Relaxed structures from a DFT study of interstitial H in amorphous In-Zn oxide (In:Zn = 5:1)

They can include metastable forms and reference structures, such as a clean host or a free molecule. Learned potentials proposed many of the starting structures, and made any amorphous part.

A periodic cell (HIn60O102Zn12, charge -1), relaxed in r2SCAN:
175
Lattice="13.2382 0 0 0 13.2382 0 0 0 13.2382" pbc="T T T"
In 10.052 10.209 0.005
O 7.394 1.899 0.225
In 13.051 12.264 0.338
In 11.177 1.635 0.363
O 1.968 8.241 0.359
Zn 7.204 8.312 0.434
O 12.321 8.518 0.52
O 5.985 6.765 0.567
In 2.215 10.24 0.591
In 5.392 1.776 0.737
In 5.349 10.946 0.735
Zn 7.984 13.09 0.777
In 3.963 7.508 0.941
O 10.514 6.231 0.957
O 10.354 3.422 1.071
O 11.233 11.452 1.122
O 5.95 12.915 1.198
O 1.389 3.416 1.279
In 3.368 4.237 1.429
In 0.631 7.119 1.474
O 12.585 0.735 1.604
O 9.568 0.814 1.556
O 4.04 9.569 1.636
In 1.407 1.393 1.678
O 2.593 6.084 1.687
H 6.745 10.121 1.694
O 7.932 4.686 1.759
O 3.697 2.182 1.948
O 0.762 10.979 1.876
O 10.011 9.329 2.12
In 8.43 2.63 2.158
Zn 9.687 7.384 2.242
O 7.8 7.853 2.317
In 12.132 9.757 2.252
O 13.033 5.561 2.485
In 11.181 4.611 2.578
In 6.57 6.068 2.565
O 8.177 11.979 2.569
O 6.494 1.953 2.845
In 10.338 12.477 2.841
O 4.861 7.37 3.022
O 4.704 4.67 3.211
In 8.211 9.905 3.185
In 6.347 13.064 3.33
O 1.653 0.313 3.395
O 13.025 8.181 3.402
O 12.51 3.256 3.671
O 10.249 6.181 3.746
In 4.554 9.357 3.746
O 12.042 11.332 3.73
In 4.571 2.67 3.848
O 9.726 3.384 3.752
In 0.987 11.56 3.919
In 0.811 4.608 4.043
O 2.518 9.882 4.136
O 5.024 11.4 4.106
O 10.122 0.469 4.484
O 4.638 0.725 4.527
In 4.041 6.19 4.591
O 6.715 9.431 4.601
O 9.498 10.857 4.642
O 2.325 3.212 4.711
O 1.969 6.418 4.683
Zn 11.786 7.003 4.662
In 11.21 2.165 4.811
O 6.939 5.872 4.778
In 1.248 8.473 4.909
In 8.94 4.944 4.954
Zn 3.695 12.363 5.217
In 1.462 1.246 5.287
O 7.161 13.027 5.287
In 11.327 10.3 5.506
O 12.9 5.631 5.64
Zn 6.674 7.711 5.574
O 4.528 8.04 5.608
O 0.194 10.162 5.649
O 1.868 12.35 5.703
O 12.727 1.052 5.767
O 11 8.309 5.825
O 5.07 3.076 5.936
O 7.946 3.326 5.938
In 6.258 11.077 5.917
In 9.165 12.528 5.879
In 5.728 1.061 6.343
Zn 6.417 4.447 6.272
O 9.954 5.409 6.697
O 3.681 5.518 6.701
O 10.954 2.767 6.903
In 3.187 3.456 6.885
In 1.535 6.029 6.879
O 4.859 12.42 6.919
O 2.832 1.438 6.958
O 7.911 7.885 6.989
O 1.571 8.087 7.059
O 11.232 11.703 7.145
In 11.877 4.658 7.238
O 7.97 11.286 7.204
In 0.816 11.264 7.28
O 1.12 4.042 7.361
In 9.926 7.385 7.408
In 3.649 8.775 7.405
O 9.489 0.595 7.536
In 11.744 0.686 7.618
In 8.843 2.617 7.609
O 5.508 9.847 7.557
O 6.839 1.33 8.047
O 6.518 5.132 8.024
O 11.9 6.725 8.177
In 7.58 9.478 8.237
O 2.634 10.584 8.176
O 0.385 13.079 8.177
O 9.802 9.158 8.684
In 7.954 12.84 8.731
In 2.258 0.619 8.755
In 4.689 5.674 8.793
O 13.094 10.099 8.892
In 4.626 11.42 8.86
O 4.116 7.631 9.03
In 0.114 7.951 8.964
O 3.503 3.941 9.109
In 11.09 10.747 9.104
O 12.26 4.216 9.328
O 1.393 6.222 9.319
O 8.944 3.417 9.535
In 1.229 4.098 9.498
O 9.338 6.535 9.513
O 6.581 11.496 9.639
O 4.15 0.142 9.697
O 11.502 1.153 9.698
Zn 5.758 1.251 9.729
In 7.724 5.256 9.735
O 9.445 11.786 9.815
Zn 11.229 5.893 9.964
O 1.501 2.075 10.064
O 7.331 8.845 10.189
In 1.849 10.447 10.341
O 1.646 12.567 10.428
O 5.907 3.011 10.474
In 10.932 3.093 10.549
O 5.932 6.188 10.533
O 3.961 10.193 10.499
O 7.716 0.627 10.599
In 9.628 8.311 10.649
In 5.144 8.354 10.778
O 1.066 8.545 10.752
O 11.649 7.567 10.937
In 0.029 0.84 10.972
In 3.959 3.33 11.211
In 9.816 13.208 11.233
O 10.99 10.094 11.309
In 7.455 10.659 11.306
In 7.734 2.533 11.466
O 2.135 4.483 11.508
In 1.96 6.775 11.466
O 10.769 4.929 11.678
In 3.093 13.126 11.843
O 9.783 1.953 11.938
O 7.749 4.66 11.874
Zn 12.72 9.223 11.918
O 3.889 7.2 12.037
O 12.536 2.607 12.083
O 11.74 13.142 12.145
O 4.217 1.514 12.241
O 0.754 10.757 12.309
Zn 5.928 5.461 12.364
O 8.777 8.734 12.549
O 6.058 9.59 12.494
O 8.652 11.809 12.618
O 0.305 6.108 12.745
Zn 11.642 6.716 12.703
In 0.496 4.073 12.81
O 1.355 0.484 12.965
O 4.759 4.048 13.107
In 9.274 4.883 13.23
O 3.584 11.649 13.153

A periodic cell (HIn60O102Zn12, charge -1), relaxed in HSE06:
175
Lattice="13.2382 0 0 0 13.2382 0 0 0 13.2382" pbc="T T T"
O 7.372 1.887 0.211
In 13.025 12.249 0.313
In 11.16 1.643 0.353
O 1.968 8.248 0.423
Zn 7.167 8.345 0.459
O 12.353 8.485 0.55
O 5.966 6.772 0.574
In 2.2 10.239 0.605
In 5.384 1.749 0.714
In 5.322 10.949 0.738
Zn 7.973 13.09 0.776
In 3.953 7.509 0.936
O 10.491 6.205 0.967
O 10.347 3.416 1.09
O 11.221 11.443 1.116
O 1.434 3.37 1.24
O 5.936 12.902 1.211
In 3.393 4.218 1.446
In 0.646 7.091 1.489
O 12.548 0.722 1.58
O 9.558 0.815 1.551
O 4.043 9.571 1.641
In 1.343 1.377 1.676
O 7.906 4.675 1.739
O 2.617 6.058 1.666
H 6.752 10.111 1.662
O 0.749 10.994 1.864
O 3.77 2.201 1.971
O 10.007 9.327 2.098
In 8.434 2.636 2.161
Zn 9.682 7.378 2.248
In 12.129 9.741 2.241
O 7.799 7.852 2.325
O 13.052 5.527 2.482
In 11.177 4.612 2.589
In 6.574 6.075 2.567
O 8.183 11.966 2.562
In 10.344 12.483 2.831
O 6.548 1.921 2.863
O 4.861 7.372 3.029
O 4.72 4.673 3.238
In 8.225 9.907 3.187
In 6.361 13.043 3.333
O 1.614 0.329 3.389
O 13.015 8.175 3.418
O 12.475 3.27 3.694
In 4.546 9.358 3.746
O 12.047 11.312 3.712
In 4.676 2.666 3.837
O 9.707 3.395 3.761
O 10.261 6.178 3.751
In 0.986 11.557 3.902
In 0.78 4.601 4.082
O 2.505 9.875 4.11
O 5.029 11.389 4.118
O 10.146 0.455 4.481
O 4.675 0.727 4.523
In 4.032 6.202 4.581
O 6.73 9.442 4.596
O 9.512 10.856 4.637
O 2.276 3.216 4.736
O 1.966 6.425 4.679
Zn 11.769 7.013 4.699
In 11.184 2.174 4.831
O 6.969 5.874 4.774
In 1.248 8.478 4.898
In 8.954 4.954 4.974
Zn 3.708 12.381 5.223
In 1.444 1.248 5.288
O 7.178 13.003 5.282
In 11.342 10.31 5.495
Zn 6.707 7.716 5.556
O 4.514 8.055 5.601
O 0.205 10.165 5.647
O 12.907 5.641 5.673
O 1.868 12.35 5.668
O 12.718 1.09 5.788
O 5.088 3.049 5.938
O 11.008 8.337 5.858
In 6.267 11.073 5.919
In 9.181 12.517 5.877
O 7.975 3.355 5.979
In 5.757 1.038 6.337
Zn 6.424 4.441 6.295
O 3.7 5.496 6.673
O 9.983 5.47 6.682
O 10.948 2.807 6.901
In 3.191 3.442 6.856
In 1.573 6.021 6.855
O 4.873 12.418 6.916
O 2.795 1.441 6.963
O 7.925 7.907 6.99
O 1.584 8.071 7.048
O 11.219 11.699 7.125
O 7.97 11.284 7.212
In 11.865 4.692 7.261
In 0.847 11.259 7.263
O 1.15 4.064 7.368
In 9.929 7.418 7.432
In 3.668 8.777 7.403
O 9.508 0.602 7.513
In 11.757 0.683 7.62
In 8.862 2.608 7.625
O 5.513 9.86 7.559
O 6.855 1.298 8.038
O 6.522 5.138 8.045
O 11.894 6.769 8.219
In 7.57 9.477 8.241
O 2.64 10.569 8.161
O 0.398 13.057 8.151
O 9.779 9.174 8.722
In 7.985 12.83 8.73
In 2.244 0.621 8.76
In 4.695 5.656 8.799
In 0.172 7.965 8.901
O 13.092 10.095 8.864
In 4.639 11.421 8.862
O 4.139 7.611 8.999
O 3.517 3.936 9.103
In 11.101 10.739 9.08
O 12.266 4.247 9.33
O 1.403 6.226 9.323
O 8.95 3.435 9.528
In 1.24 4.101 9.481
O 9.324 6.56 9.54
O 4.131 0.128 9.683
Zn 5.764 1.221 9.712
O 11.554 1.21 9.673
In 7.727 5.273 9.748
O 6.591 11.527 9.665
O 9.531 11.853 9.774
Zn 11.233 5.922 9.993
O 1.486 2.076 10.054
O 7.263 8.85 10.175
In 1.845 10.448 10.346
O 1.629 12.567 10.436
O 5.895 2.962 10.495
In 10.938 3.106 10.543
O 5.916 6.165 10.545
O 3.946 10.181 10.465
O 7.756 0.642 10.577
In 9.633 8.327 10.674
O 1.052 8.544 10.727
In 5.116 8.343 10.762
In 0.019 0.865 10.978
O 11.602 7.566 11.019
In 3.96 3.32 11.209
In 9.796 13.209 11.25
O 10.974 10.097 11.326
In 7.404 10.624 11.326
In 1.942 6.766 11.438
In 7.732 2.529 11.459
O 2.136 4.473 11.477
O 10.756 4.91 11.681
O 9.788 1.958 11.926
O 7.756 4.646 11.871
Zn 12.702 9.199 11.925
In 3.058 13.12 11.855
O 3.843 7.239 12.026
O 12.539 2.619 12.099
O 11.73 13.155 12.129
O 4.167 1.507 12.252
O 0.748 10.739 12.31
Zn 5.938 5.447 12.382
O 8.714 8.809 12.52
O 6.003 9.599 12.496
O 8.623 11.814 12.589
O 0.329 6.086 12.749
Zn 11.655 6.685 12.747
In 0.539 4.058 12.798
O 1.327 0.464 12.976
O 4.739 4.046 13.09
O 3.562 11.633 13.139
In 9.274 4.858 13.23
In 10.02 10.238 13.235

A periodic cell (HIn60O102Zn12, charge -1), relaxed in r2SCAN:
175
Lattice="13.2382 0 0 0 13.2382 0 0 0 13.2382" pbc="T T T"
In 9.275 4.929 0.013
In 9.87 10.043 0.115
O 7.411 2.034 0.183
In 11.114 1.612 0.314
In 13.038 12.169 0.269
Zn 7.396 8.261 0.383
Zn 7.886 0.044 0.532
O 2.043 8.291 0.482
O 12.375 8.464 0.52
O 6.042 6.808 0.564
In 2.319 10.276 0.635
In 5.385 1.935 0.693
H 8.172 9.956 0.848
In 5.524 11.023 0.825
O 10.633 6.113 1.034
In 4.024 7.539 0.971
O 5.931 13.104 1.004
O 10.294 3.354 1.087
O 11.237 11.321 1.076
O 1.35 3.363 1.216
In 3.319 4.227 1.415
In 0.666 7.099 1.484
O 12.423 0.628 1.643
O 9.448 0.663 1.56
O 2.623 6.084 1.639
In 1.366 1.37 1.694
O 4.23 9.614 1.663
O 7.936 4.699 1.789
O 3.666 2.196 1.946
O 0.797 10.995 1.851
In 8.41 2.624 2.187
In 12.187 9.71 2.25
Zn 9.736 7.297 2.258
O 10.146 9.185 2.325
O 7.838 7.813 2.362
O 7.006 11.263 2.401
O 13.1 5.497 2.465
In 11.222 4.57 2.57
In 6.568 6.082 2.582
In 10.853 12.701 2.722
O 6.449 1.947 2.821
O 4.861 7.368 3.046
O 4.692 4.68 3.211
In 8.255 9.78 3.22
In 6.091 13.023 3.24
O 1.582 0.313 3.408
O 13.033 8.131 3.422
O 12.543 3.226 3.691
O 12.167 11.338 3.728
In 4.521 2.692 3.843
O 9.729 3.376 3.758
O 10.287 6.117 3.78
In 4.564 9.36 3.792
In 1.086 11.498 3.924
O 2.473 9.798 4.04
In 0.802 4.626 4.104
O 4.844 11.386 4.298
O 10.202 0.528 4.358
O 9.524 11.018 4.422
O 4.57 0.742 4.526
In 4.054 6.186 4.617
O 2.318 3.201 4.725
O 1.984 6.39 4.717
Zn 11.748 7.053 4.683
O 6.722 9.401 4.653
O 6.922 5.886 4.816
In 11.204 2.234 4.879
In 8.927 4.948 4.942
In 1.238 8.435 4.937
O 7.131 13.056 5.112
In 1.426 1.25 5.296
In 11.298 10.342 5.446
Zn 3.661 12.442 5.443
O 4.509 8.039 5.64
O 12.887 5.681 5.658
Zn 6.641 7.717 5.659
O 0.171 10.105 5.675
O 1.804 12.345 5.745
In 9.11 12.628 5.675
O 12.701 1.069 5.805
O 10.846 8.37 5.768
O 5.065 3.091 5.925
O 7.926 3.308 5.909
In 6.26 11.094 5.893
In 5.836 1.127 6.252
Zn 6.414 4.466 6.27
O 9.898 5.423 6.713
O 3.702 5.511 6.726
O 10.958 2.825 6.94
In 3.182 3.448 6.889
In 1.555 6.055 6.937
O 2.787 1.433 6.97
O 4.961 12.53 6.967
O 7.838 7.907 7.107
O 1.604 8.108 7.075
O 8.028 11.325 7.084
In 11.854 4.727 7.249
O 11.409 11.656 7.158
In 0.707 11.258 7.311
O 9.526 0.613 7.374
O 1.125 4.057 7.354
In 9.877 7.411 7.411
In 3.641 8.808 7.434
O 5.492 9.895 7.55
In 11.743 0.658 7.632
In 8.857 2.664 7.594
O 6.914 1.386 7.985
O 6.528 5.104 8.041
O 11.877 6.76 8.147
O 2.617 10.649 8.195
In 7.579 9.576 8.279
O 0.376 13.085 8.273
In 8.018 12.884 8.619
O 9.784 9.175 8.695
In 2.278 0.61 8.785
In 4.705 5.695 8.787
In 4.632 11.467 8.844
O 4.148 7.655 9.047
O 13.107 10.083 8.988
O 3.502 3.962 9.109
In 0.059 7.925 9.089
In 11.11 10.713 9.108
O 12.263 4.246 9.338
O 1.395 6.224 9.306
O 8.954 3.431 9.536
In 1.227 4.104 9.491
O 9.361 6.54 9.493
O 6.652 11.496 9.487
O 4.185 0.168 9.709
O 11.467 1.167 9.694
Zn 5.797 1.268 9.664
In 7.739 5.295 9.737
O 9.512 11.854 9.694
Zn 11.222 5.904 9.975
O 1.489 2.087 10.066
O 7.394 8.952 10.288
In 1.899 10.446 10.353
O 7.693 0.637 10.52
O 5.901 3.017 10.458
O 5.956 6.228 10.539
O 4.042 10.222 10.498
O 1.69 12.582 10.487
In 10.938 3.114 10.55
In 9.628 8.3 10.668
In 5.187 8.375 10.801
O 1.149 8.541 10.788
In 0.028 0.835 10.937
O 11.751 7.594 10.87
In 3.954 3.355 11.186
In 9.857 13.2 11.169
In 7.376 10.848 11.278
In 7.752 2.563 11.395
O 10.872 10.063 11.404
O 2.131 4.501 11.505
In 2.005 6.765 11.48
O 10.793 4.943 11.7
O 9.772 1.93 11.9
O 7.773 4.681 11.865
Zn 12.709 9.237 11.941
In 3.104 13.134 11.925
O 12.521 2.587 12.094
O 3.921 7.245 12.061
O 11.76 13.139 12.124
O 4.124 1.588 12.263
O 0.803 10.714 12.3
Zn 5.962 5.488 12.378
O 8.643 11.938 12.516
O 6.194 9.675 12.585
O 0.325 6.136 12.735
Zn 11.626 6.773 12.714
O 9.126 8.062 12.661
In 0.454 4.102 12.786
O 1.311 0.428 13.039
O 4.769 4.073 13.111
O 3.681 11.656 13.193

A periodic cell (HIn60O102Zn12, charge -1), relaxed in HSE06:
175
Lattice="13.2382 0 0 0 13.2382 0 0 0 13.2382" pbc="T T T"
In 9.273 4.95 0.006
O 7.387 2.03 0.166
In 9.842 9.967 0.186
In 11.072 1.616 0.316
In 12.988 12.145 0.261
Zn 7.352 8.213 0.367
Zn 7.861 0.046 0.543
O 12.408 8.429 0.535
In 5.373 1.917 0.649
O 5.981 6.777 0.576
O 2.04 8.323 0.61
In 2.314 10.294 0.676
H 8.188 10.005 0.878
In 5.498 11.045 0.857
O 10.647 6.093 1.035
In 4.002 7.547 0.975
O 5.904 13.112 1.04
O 10.271 3.36 1.085
O 11.217 11.302 1.096
O 1.403 3.314 1.188
In 3.355 4.206 1.442
In 0.679 7.064 1.49
O 12.364 0.621 1.639
O 9.434 0.662 1.56
O 2.641 6.048 1.59
In 1.193 1.366 1.719
O 4.229 9.636 1.686
O 7.921 4.718 1.77
O 0.792 11.028 1.846
O 3.782 2.24 1.98
In 8.419 2.649 2.179
In 12.208 9.69 2.23
Zn 9.72 7.269 2.259
O 7.825 7.818 2.345
O 10.17 9.146 2.341
O 7.016 11.274 2.387
O 13.122 5.474 2.473
In 11.225 4.57 2.563
In 6.558 6.093 2.592
In 10.793 12.659 2.737
O 6.543 1.928 2.869
O 4.847 7.381 3.052
O 4.726 4.7 3.25
In 8.257 9.786 3.194
In 6.17 13.023 3.269
O 1.551 0.334 3.408
O 13.026 8.135 3.448
O 12.532 3.224 3.668
O 12.191 11.322 3.69
In 4.669 2.696 3.835
O 9.728 3.386 3.755
O 10.297 6.103 3.778
In 4.572 9.369 3.801
In 1.09 11.507 3.916
O 2.479 9.817 4.039
In 0.784 4.618 4.141
O 9.542 11.055 4.322
O 4.892 11.375 4.31
O 10.243 0.514 4.381
O 4.649 0.747 4.524
In 4.046 6.202 4.619
O 1.985 6.39 4.712
Zn 11.732 7.052 4.707
O 6.76 9.412 4.65
O 2.285 3.207 4.752
O 6.958 5.889 4.814
In 11.202 2.239 4.867
In 8.941 4.945 4.949
In 1.256 8.445 4.916
O 7.214 13.026 5.142
In 1.438 1.251 5.301
In 11.313 10.307 5.335
Zn 3.712 12.458 5.426
Zn 6.672 7.723 5.643
O 4.53 8.045 5.635
O 12.891 5.687 5.68
O 0.179 10.119 5.663
O 1.852 12.337 5.715
In 9.226 12.577 5.742
O 12.727 1.154 5.838
O 10.832 8.385 5.786
O 5.086 3.066 5.938
O 7.947 3.329 5.938
In 6.31 11.098 5.895
In 5.906 1.107 6.246
Zn 6.426 4.466 6.291
O 3.718 5.498 6.712
O 9.898 5.474 6.699
O 10.949 2.879 6.905
In 3.182 3.44 6.856
In 1.579 6.075 6.934
O 11.149 11.72 6.918
O 2.74 1.441 6.994
O 1.66 8.117 7.024
O 5 12.529 6.958
O 7.826 7.931 7.125
O 8.048 11.313 7.121
In 11.829 4.766 7.256
In 0.83 11.191 7.287
O 9.552 0.661 7.407
O 1.158 4.099 7.362
In 9.846 7.434 7.428
In 3.679 8.79 7.434
In 11.771 0.723 7.632
In 8.871 2.672 7.607
O 5.496 9.911 7.551
O 6.932 1.368 7.991
O 6.543 5.107 8.067
O 11.835 6.785 8.156
O 2.643 10.612 8.242
O 0.354 12.983 8.203
In 7.545 9.573 8.312
In 8.06 12.889 8.634
O 9.731 9.184 8.739
In 2.226 0.589 8.786
In 4.714 5.663 8.784
O 12.976 10.047 8.824
In 11.046 10.752 8.798
In 4.667 11.482 8.836
O 4.165 7.619 9.025
O 3.506 3.961 9.107
In 13.231 7.946 9.108
O 12.255 4.274 9.33
O 1.353 6.251 9.313
O 8.965 3.453 9.534
In 1.219 4.106 9.47
O 9.332 6.579 9.524
O 6.685 11.508 9.508
Zn 5.785 1.249 9.64
O 9.649 11.933 9.641
O 4.157 0.155 9.668
O 11.579 1.251 9.667
In 7.74 5.311 9.762
O 1.458 2.078 10.046
Zn 11.185 5.914 9.979
O 7.317 8.948 10.31
In 1.988 10.448 10.42
O 7.729 0.639 10.506
O 5.892 2.969 10.48
O 4.104 10.211 10.483
O 1.671 12.574 10.496
In 10.95 3.121 10.551
O 5.924 6.193 10.563
In 9.644 8.329 10.714
O 1.137 8.588 10.748
In 5.172 8.33 10.783
O 11.757 7.598 10.879
In 0.012 0.873 10.987
In 3.949 3.344 11.171
In 9.821 13.146 11.229
In 7.288 10.816 11.32
In 7.761 2.549 11.38
In 1.979 6.765 11.409
O 2.124 4.492 11.456
O 10.794 10.005 11.56
O 10.776 4.941 11.693
O 9.783 1.909 11.874
O 7.78 4.658 11.863
Zn 12.674 9.259 11.958
In 3.037 13.148 11.964
O 12.517 2.612 12.138
O 3.839 7.329 12.051
O 11.737 13.152 12.13
O 4.077 1.579 12.251
O 0.804 10.708 12.317
Zn 5.978 5.439 12.403
O 8.558 11.943 12.494
O 0.36 6.122 12.725
Zn 11.657 6.743 12.716
O 9.058 7.968 12.666
O 6.179 9.677 12.66
In 0.514 4.092 12.784
O 1.249 0.422 13.057
O 4.745 4.049 13.085
O 3.663 11.637 13.156

A periodic cell (HIn60O102Zn12, charge -1), relaxed in r2SCAN:
175
Lattice="13.2382 0 0 0 13.2382 0 0 0 13.2382" pbc="T T T"
In 9.292 4.824 0.039
O 7.39 1.86 0.234
In 9.612 10.302 0.156
In 11.119 1.584 0.313
In 13.076 12.183 0.325
Zn 7.296 8.027 0.411
O 2.182 8.319 0.44
O 12.489 8.43 0.542
In 5.673 10.865 0.516
O 6.047 6.458 0.647
In 2.357 10.308 0.659
Zn 7.926 13.102 0.728
In 5.38 1.878 0.765
In 4.186 7.617 0.846
O 10.617 6.101 0.983
O 10.356 3.319 1.107
O 11.224 11.34 1.07
O 1.357 3.395 1.21
O 5.928 12.925 1.298
In 3.325 4.266 1.392
O 7.753 10.745 1.417
In 0.783 7.114 1.463
O 2.711 6.143 1.642
O 12.431 0.635 1.665
O 9.454 0.671 1.654
O 4.247 9.877 1.715
In 1.354 1.425 1.771
O 8.008 4.617 1.856
O 0.826 10.993 1.871
O 3.637 2.21 1.984
Zn 9.734 7.278 2.202
O 10.13 9.172 2.224
In 12.164 9.691 2.205
In 8.428 2.572 2.258
O 7.832 7.733 2.353
O 13.128 5.539 2.456
In 11.264 4.578 2.564
In 6.568 5.981 2.631
In 10.866 12.684 2.753
O 6.38 2.028 2.861
O 4.885 7.452 2.986
O 4.698 4.734 3.236
In 8.31 9.71 3.176
In 5.869 13.173 3.332
O 13.033 8.161 3.432
O 1.565 0.321 3.455
O 12.601 3.237 3.688
In 4.553 9.415 3.747
O 12.174 11.304 3.716
O 9.791 3.382 3.78
O 10.321 6.133 3.754
In 4.429 2.779 3.891
In 1.074 11.502 3.949
In 0.804 4.68 4.123
O 2.495 9.849 4.111
O 9.524 11.072 4.32
O 4.897 11.455 4.272
O 10.279 0.543 4.387
O 6.731 9.491 4.538
O 4.434 0.828 4.616
In 4.04 6.277 4.564
O 2.32 3.238 4.742
O 1.98 6.423 4.716
Zn 11.741 7.103 4.687
O 6.959 5.926 4.817
In 11.261 2.263 4.902
In 8.962 4.971 4.923
In 1.236 8.46 4.938
O 7.098 13.113 5.046
In 1.45 1.266 5.331
In 11.279 10.358 5.44
Zn 3.65 12.422 5.479
Zn 6.645 7.784 5.612
O 4.566 8.076 5.608
In 9.082 12.666 5.605
O 12.881 5.737 5.688
O 0.155 10.105 5.683
O 10.782 8.398 5.761
O 1.802 12.342 5.786
O 12.731 1.098 5.859
O 5.063 3.146 5.949
O 7.923 3.329 5.856
In 6.291 11.106 5.884
Zn 6.432 4.517 6.238
In 5.819 1.187 6.258
O 9.856 5.475 6.733
O 3.701 5.563 6.73
O 10.968 2.891 6.935
In 3.181 3.494 6.913
O 4.988 12.559 6.936
O 2.797 1.468 6.99
In 1.558 6.093 6.964
O 8.058 11.344 7.014
O 7.805 8.039 7.068
O 1.66 8.144 7.051
O 11.464 11.629 7.161
O 9.529 0.663 7.288
In 11.825 4.795 7.277
In 0.69 11.242 7.321
O 1.127 4.087 7.359
In 9.802 7.466 7.441
In 3.668 8.764 7.441
In 8.876 2.712 7.539
O 5.446 9.927 7.507
In 11.722 0.612 7.636
O 6.934 1.412 7.965
O 6.568 5.089 8.026
O 11.8 6.814 8.187
O 2.624 10.66 8.266
O 0.37 13.065 8.309
In 7.505 9.609 8.396
In 8.04 12.897 8.535
O 9.707 9.211 8.742
In 2.274 0.594 8.771
In 4.74 5.668 8.78
In 4.63 11.481 8.779
O 13.114 10.069 9.01
O 3.51 3.958 9.108
O 4.25 7.653 9.064
In 11.098 10.681 9.132
In 13.212 7.9 9.202
O 1.37 6.243 9.296
O 12.248 4.296 9.355
O 6.69 11.46 9.377
O 8.949 3.362 9.524
In 1.211 4.11 9.49
O 9.669 12.083 9.51
Zn 5.74 1.324 9.578
O 9.293 6.578 9.568
O 4.185 0.147 9.656
O 11.515 1.204 9.683
In 7.761 5.204 9.753
Zn 11.124 5.944 10.027
O 1.55 2.09 10.071
O 7.297 8.828 10.309
In 1.733 10.47 10.347
O 7.486 0.541 10.514
O 5.903 3.006 10.468
In 10.924 3.115 10.54
O 3.995 10.164 10.527
O 1.68 12.607 10.517
O 5.978 6.04 10.552
In 9.438 8.408 10.743
O 1.119 8.532 10.83
In 0.053 0.865 10.893
O 11.641 7.641 10.938
In 5.349 8.154 10.872
In 3.928 3.297 11.188
In 10.051 13.139 11.153
O 10.83 10.169 11.36
H 4.097 10.604 11.414
In 6.864 11.906 11.422
In 7.714 2.446 11.462
O 2.106 4.446 11.488
In 2.013 6.749 11.467
O 10.781 4.905 11.706
O 9.762 1.861 11.871
O 7.799 4.548 11.899
O 3.942 6.966 12.002
Zn 12.581 9.309 11.99
In 3.076 13.153 11.961
O 12.523 2.572 12.085
O 11.88 13.16 12.141
O 4.249 1.494 12.244
O 0.76 10.718 12.322
Zn 5.95 5.297 12.373
O 8.793 12.089 12.481
O 0.349 6.132 12.729
Zn 11.671 6.79 12.743
In 0.437 4.097 12.777
O 8.99 8.381 12.783
O 3.736 11.415 12.793
O 5.727 8.919 12.867
O 4.747 3.926 13.124
O 1.406 0.396 13.175
